Relaxed point defects in Bi3NbO7 (C2221)

Each is one defect in a periodic cell, named by the atoms that it adds and removes. Nearby atoms may have rearranged, and its site needn't be the most stable one. Unless it was free, the lattice is the bulk crystal's, which may come from another functional.

Mg in place of one Bi atom (Bi17MgNb6O42, charge -1), loosely relaxed in r2SCAN:
66
Lattice="3.9405 -5.4571 -7.6116 3.9405 5.4571 -7.6116 7.8811 0 7.6116" pbc="T T T"
Bi 7.526 -0.08 -11.462
Nb 11.734 0.028 -11.408
O 7.88 -1.438 -9.727
Bi 6.098 2.844 -9.584
O 11.834 -0.666 -9.498
Bi 5.793 -2.639 -9.418
O 8.018 1.753 -9.38
O 5.253 1.418 -7.986
O 6.219 -4.204 -7.861
O 10.239 1.3 -7.915
Bi 8.286 0.29 -7.731
Nb 4.021 -0.019 -7.609
Nb 11.861 -0.024 -7.615
O 10.257 -1.287 -7.314
O 6.306 4.15 -7.286
O 5.286 -1.414 -7.182
O 7.917 1.676 -6.025
O 3.879 -3.969 -5.926
Bi 9.732 -2.778 -5.782
Bi 5.85 2.617 -5.761
O 3.91 0.591 -5.688
O 11.838 0.599 -5.693
Bi 9.98 2.675 -5.715
Bi 6.014 -2.825 -5.586
O 3.972 4 -5.624
O 7.861 -1.571 -5.51
O 2.679 -1.502 -4.179
O 10.614 -1.48 -4.195
O 6.644 3.948 -4.169
O 13.475 -1.274 -4.087
O 9.517 4.172 -4.085
O 5.483 -1.33 -3.996
Nb 3.841 0.01 -3.785
Nb 11.794 0.014 -3.795
Bi 7.38 -0.208 -3.637
O 9.444 -4.2 -3.471
O 13.451 1.243 -3.471
O 6.522 -4.104 -3.384
O 5.467 1.232 -3.435
O 2.52 1.389 -3.432
O 10.518 1.381 -3.388
O 11.781 4.021 -2.097
Bi 9.895 -2.64 -1.952
O 7.529 -1.595 -2.016
Bi 5.998 2.829 -1.956
Mg 5.952 -2.874 -1.878
O 11.852 -0.664 -1.883
O 3.803 -0.591 -1.88
O 11.739 -3.84 -1.768
O 7.848 1.496 -1.804
Bi 9.726 2.8 -1.85
O 9.12 -3.99 -0.379
O 5.124 1.489 -0.377
O 10.233 1.251 -0.278
Nb 4.016 -0.047 -0.003
Bi 0.368 0.063 0.006
Bi 8.248 0.049 0.053
O 5.365 -1.356 0.335
O 10.242 -1.307 0.291
O 9.267 4.08 0.381
O 7.924 1.528 1.661
Bi 9.753 -2.836 1.827
O 3.911 0.588 1.915
Bi 9.973 2.639 1.945
O 7.908 -1.417 1.975
Bi 7.476 -0.071 3.819

Mg in place of one Bi atom (Bi17MgNb6O42, charge +1), loosely relaxed in r2SCAN:
66
Lattice="3.9405 -5.4571 -7.6116 3.9405 5.4571 -7.6116 7.8811 0 7.6116" pbc="T T T"
O 7.761 0.604 -13.727
Bi 7.446 -0.002 -11.285
O 7.815 -1.398 -9.521
O 11.808 -0.613 -9.498
O 7.89 1.485 -9.506
Bi 6.015 2.863 -9.544
Bi 5.779 -2.712 -9.405
O 5.221 1.411 -7.993
O 6.311 -4.193 -7.87
O 10.111 1.264 -7.845
Bi 8.19 0.031 -7.661
Nb 3.997 -0.028 -7.598
Nb 11.786 0.015 -7.591
O 6.365 4.119 -7.405
O 10.131 -1.241 -7.32
O 5.202 -1.494 -7.22
O 12.949 -1.472 -7.196
O 3.876 4.526 -6.054
Bi 9.799 -2.83 -5.78
O 7.634 1.567 -5.791
Bi 5.814 2.733 -5.823
O 7.823 -1.723 -5.716
O 3.958 0.544 -5.706
O 11.845 0.683 -5.693
Bi 6.056 -2.89 -5.643
Bi 9.928 2.667 -5.595
O 2.703 -1.508 -4.2
O 10.481 -1.357 -4.235
O 6.647 4.04 -4.224
O 5.606 -1.296 -4.057
O 13.43 -1.287 -4.078
O 9.548 4.205 -4.023
Nb 7.877 -5.446 -3.793
Nb 3.888 -0.043 -3.818
Bi 7.465 0.015 -3.79
Nb 11.759 0.01 -3.777
O 9.556 -4.191 -3.498
O 5.566 1.24 -3.49
O 13.456 1.248 -3.498
O 6.679 -3.978 -3.381
O 2.626 1.351 -3.398
O 10.601 1.482 -3.351
Bi 6.035 2.806 -1.976
Bi 9.942 -2.627 -1.922
O 7.887 -1.364 -1.908
O 3.99 -0.661 -1.89
O 11.812 -0.661 -1.902
O 7.906 1.548 -1.905
O 11.797 -4.048 -1.774
Bi 5.837 -2.607 -1.822
Bi 9.778 2.868 -1.784
O 11.882 4.119 -1.799
O 8.985 -3.917 -0.395
O 5.277 1.433 -0.395
Mg 0.673 -0.022 -0.283
O 10.203 1.264 -0.271
Nb 4.022 0.001 -0.004
Bi 8.28 0.04 -0.01
O 10.165 -1.271 0.254
O 5.337 -1.353 0.45
Bi 9.686 -2.868 1.768
O 7.921 -1.697 1.889
O 3.939 0.663 1.915
Bi 9.94 2.7 1.928
O 8.091 1.593 1.957
Bi 7.57 0.041 4.015

Mg in place of one Bi atom (Bi17MgNb6O42, charge +3), loosely relaxed in r2SCAN:
66
Lattice="3.9405 -5.4571 -7.6116 3.9405 5.4571 -7.6116 7.8811 0 7.6116" pbc="T T T"
O 7.818 0.607 -13.79
Nb 11.811 0.009 -11.405
Bi 7.422 0.022 -11.177
O 7.692 -1.418 -9.517
O 11.809 -0.623 -9.492
Bi 6.007 2.861 -9.52
Bi 5.766 -2.699 -9.418
O 7.835 1.482 -9.422
O 5.179 1.438 -8.001
O 6.312 -4.198 -7.903
O 10.124 1.26 -7.817
Nb 3.997 -0.031 -7.6
Bi 8.206 0.026 -7.578
Nb 11.811 0.011 -7.587
O 6.323 4.122 -7.45
O 10.157 -1.258 -7.286
O 5.236 -1.478 -7.23
O 13.004 -1.457 -7.201
O 3.919 4.635 -6.138
O 7.583 1.535 -5.899
Bi 9.805 -2.841 -5.765
Bi 5.806 2.705 -5.834
O 7.848 -1.71 -5.743
O 3.958 0.542 -5.706
O 11.862 0.653 -5.667
Bi 6.068 -2.858 -5.638
Bi 9.929 2.675 -5.596
O 2.69 -1.51 -4.18
O 10.465 -1.386 -4.206
O 6.685 3.997 -4.23
O 5.623 -1.29 -4.06
O 13.455 -1.29 -4.05
O 9.568 4.209 -4.015
Nb 3.877 -0.037 -3.807
Bi 7.458 0.01 -3.759
Nb 11.733 0.003 -3.772
O 9.558 -4.182 -3.537
O 5.576 1.248 -3.49
O 6.665 -3.994 -3.37
O 13.445 1.235 -3.417
O 2.612 1.365 -3.419
O 10.575 1.445 -3.325
Bi 6.032 2.817 -1.984
Bi 9.945 -2.641 -1.943
O 7.86 -1.322 -1.9
O 3.999 -0.664 -1.893
O 11.822 -0.725 -1.89
O 7.889 1.603 -1.902
O 11.98 4.114 -1.864
O 11.795 -4.061 -1.807
Bi 5.849 -2.616 -1.794
Bi 9.766 2.862 -1.771
O 8.999 -3.915 -0.375
Mg 0.717 -0.004 -0.392
O 5.3 1.436 -0.38
O 10.176 1.243 -0.272
Nb 4.033 0.018 -0.006
Bi 8.267 0.034 -0.025
O 10.152 -1.283 0.264
O 5.311 -1.373 0.451
Bi 9.682 -2.862 1.768
O 7.914 -1.712 1.874
O 3.925 0.656 1.909
Bi 9.943 2.699 1.949
O 8.095 1.662 1.981
Bi 7.575 0.039 3.948

Mg in place of one Bi atom (Bi17MgNb6O42, charge +2, atomic moments summing to 0.9 μB), loosely relaxed in r2SCAN:
66
Lattice="3.9405 -5.4571 -7.6116 3.9405 5.4571 -7.6116 7.8811 0 7.6116" pbc="T T T"
O 7.774 0.636 -13.958
Nb 11.8 0.002 -11.394
Bi 7.436 0.033 -11.17
O 7.775 -1.332 -9.533
O 11.809 -0.617 -9.482
O 7.904 1.454 -9.49
Bi 6.016 2.858 -9.53
Bi 5.773 -2.672 -9.411
O 5.197 1.43 -7.963
O 6.338 -4.188 -7.911
O 10.117 1.262 -7.817
Nb 3.999 -0.033 -7.593
Bi 8.204 0.031 -7.637
Nb 11.805 -0.005 -7.573
O 6.338 4.14 -7.403
O 10.136 -1.248 -7.302
O 5.21 -1.493 -7.208
O 12.97 -1.474 -7.168
O 3.826 4.732 -6.268
Bi 9.787 -2.842 -5.77
O 7.6 1.586 -5.837
Bi 5.812 2.698 -5.824
O 7.829 -1.743 -5.7
O 3.955 0.522 -5.693
O 11.845 0.667 -5.669
Bi 6.064 -2.87 -5.622
Bi 9.916 2.654 -5.59
O 2.682 -1.497 -4.178
O 10.465 -1.375 -4.211
O 6.634 4.037 -4.219
O 5.622 -1.301 -4.047
O 13.432 -1.298 -4.05
O 9.532 4.192 -4.014
Nb 3.883 -0.044 -3.797
Bi 7.475 -0.003 -3.753
Nb 11.748 -0.009 -3.77
O 9.548 -4.203 -3.499
O 5.591 1.23 -3.49
O 6.679 -3.976 -3.367
O 13.448 1.215 -3.421
O 2.646 1.378 -3.41
O 10.601 1.466 -3.328
Bi 6.055 2.789 -1.972
Bi 9.949 -2.659 -1.929
O 7.88 -1.334 -1.906
O 3.998 -0.663 -1.883
O 11.802 -0.683 -1.879
O 7.91 1.568 -1.903
O 11.926 4.118 -1.868
O 11.818 -4.05 -1.836
Bi 5.848 -2.61 -1.795
Bi 9.794 2.866 -1.771
Mg 0.769 0.01 -0.49
O 9.002 -3.93 -0.37
O 5.294 1.425 -0.384
O 10.183 1.248 -0.256
Nb 4.024 0.004 0.014
Bi 8.265 0.03 -0.028
O 10.141 -1.273 0.272
O 5.331 -1.365 0.461
Bi 9.664 -2.849 1.78
O 7.895 -1.726 1.884
O 3.937 0.663 1.924
O 8.11 1.592 1.986
Bi 9.927 2.646 1.978
Bi 7.552 0.024 3.967
